Relaxed structures: Li4OBr2

In Li4OBr2, every Br atom was replaced by Cl or I. Each began in the structure of Li4OBr2, and the atoms and the lattice relaxed within its symmetry.

Li4OBr2 (I4/mmm), relaxed in r2SCAN (our DFT code):
{"group": "I4/mmm", "cell": {"a": 3.914, "c": 13.727}, "sites": [["Br", "4e", 0, 0, 0.3481], ["Li", "4c", 0, 0.5, 0], ["Li", "4e", 0, 0, 0.1374], ["O", "2a", 0, 0, 0]]}

Li4OBr2 (I4/mmm), relaxed in LDA (our DFT code):
{"group": "I4/mmm", "cell": {"a": 3.823, "c": 13.274}, "sites": [["Br", "4e", 0, 0, 0.3467], ["Li", "4c", 0, 0.5, 0], ["Li", "4e", 0, 0, 0.1399], ["O", "2a", 0, 0, 0]]}

Li4OBr2 (I4/mmm), relaxed in r2SCAN-L (VASP):
{"group": "I4/mmm", "cell": {"a": 3.872, "c": 13.864}, "sites": [["Br", "4e", 0, 0, 0.3483], ["Li", "4c", 0, 0.5, 0], ["Li", "4e", 0, 0, 0.1353], ["O", "2a", 0, 0, 0]]}

Li4OCl2 (I4/mmm), relaxed in r2SCAN (our DFT code):
{"group": "I4/mmm", "cell": {"a": 3.806, "c": 12.749}, "sites": [["Cl", "4e", 0, 0, 0.3468], ["Li", "4c", 0, 0.5, 0], ["Li", "4e", 0, 0, 0.1486], ["O", "2a", 0, 0, 0]]}

Li4OCl2 (I4/mmm), relaxed in r2SCAN+D3(BJ)-ATM (our DFT code):
{"group": "I4/mmm", "cell": {"a": 3.78, "c": 12.652}, "sites": [["Cl", "4e", 0, 0, 0.3466], ["Li", "4c", 0, 0.5, 0], ["Li", "4e", 0, 0, 0.1493], ["O", "2a", 0, 0, 0]]}

Li4OCl2 (I4/mmm), relaxed in r2SCAN-L (VASP):
{"group": "I4/mmm", "cell": {"a": 3.782, "c": 12.528}, "sites": [["Cl", "4e", 0, 0, 0.3463], ["Li", "4c", 0, 0.5, 0], ["Li", "4e", 0, 0, 0.1513], ["O", "2a", 0, 0, 0]]}

Li4OI2 (I4/mmm), relaxed in r2SCAN (our DFT code):
{"group": "I4/mmm", "cell": {"a": 4.082, "c": 15.976}, "sites": [["I", "4e", 0, 0, 0.3537], ["Li", "4c", 0, 0.5, 0], ["Li", "4e", 0, 0, 0.1156], ["O", "2a", 0, 0, 0]]}

Li4OI2 (I4/mmm), relaxed in LDA (our DFT code):
{"group": "I4/mmm", "cell": {"a": 3.991, "c": 14.882}, "sites": [["I", "4e", 0, 0, 0.3484], ["Li", "4c", 0, 0.5, 0], ["Li", "4e", 0, 0, 0.1225], ["O", "2a", 0, 0, 0]]}

Li4OI2 (I4/mmm), relaxed in r2SCAN+D3(BJ)-ATM (our DFT code):
{"group": "I4/mmm", "cell": {"a": 4.063, "c": 15.443}, "sites": [["I", "4e", 0, 0, 0.351], ["Li", "4c", 0, 0.5, 0], ["Li", "4e", 0, 0, 0.1195], ["O", "2a", 0, 0, 0]]}

Li4OI2 (I4/mmm), relaxed in r2SCAN-L (VASP):
{"group": "I4/mmm", "cell": {"a": 4.049, "c": 16.245}, "sites": [["I", "4e", 0, 0, 0.3552], ["Li", "4c", 0, 0.5, 0], ["Li", "4e", 0, 0, 0.1133], ["O", "2a", 0, 0, 0]]}

Li4OI2 (I4/mmm), held on the lattice of Li4OBr2, relaxed in r2SCAN (our DFT code):
{"group": "I4/mmm", "cell": {"a": 3.914, "c": 13.735}, "sites": [["I", "4e", 0, 0, 0.3459], ["Li", "4c", 0, 0.5, 0], ["Li", "4e", 0, 0, 0.1327], ["O", "2a", 0, 0, 0]]}

Li4OI2 (I4/mmm), held on the lattice of Li4OBr2, relaxed in PBEsol (VASP):
{"group": "I4/mmm", "cell": {"a": 3.895, "c": 13.524}, "sites": [["I", "4e", 0, 0, 0.3449], ["Li", "4c", 0, 0.5, 0], ["Li", "4e", 0, 0, 0.135], ["O", "2a", 0, 0, 0]]}

Li4OI2 (I4/mmm), held on the lattice of Li4OBr2, relaxed in LDA (our DFT code):
{"group": "I4/mmm", "cell": {"a": 3.823, "c": 13.276}, "sites": [["I", "4e", 0, 0, 0.3452], ["Li", "4c", 0, 0.5, 0], ["Li", "4e", 0, 0, 0.1348], ["O", "2a", 0, 0, 0]]}

Li4OI2 (I4/mmm), held on the lattice of Li4OBr2, relaxed in r2SCAN+D3(BJ)-ATM (our DFT code):
{"group": "I4/mmm", "cell": {"a": 3.89, "c": 13.55}, "sites": [["I", "4e", 0, 0, 0.3459], ["Li", "4c", 0, 0.5, 0], ["Li", "4e", 0, 0, 0.134], ["O", "2a", 0, 0, 0]]}

Li4OI2 (I4/mmm), held on the lattice of Li4OBr2, relaxed in r2SCAN-L (VASP):
{"group": "I4/mmm", "cell": {"a": 3.888, "c": 13.544}, "sites": [["I", "4e", 0, 0, 0.3458], ["Li", "4c", 0, 0.5, 0], ["Li", "4e", 0, 0, 0.1326], ["O", "2a", 0, 0, 0]]}
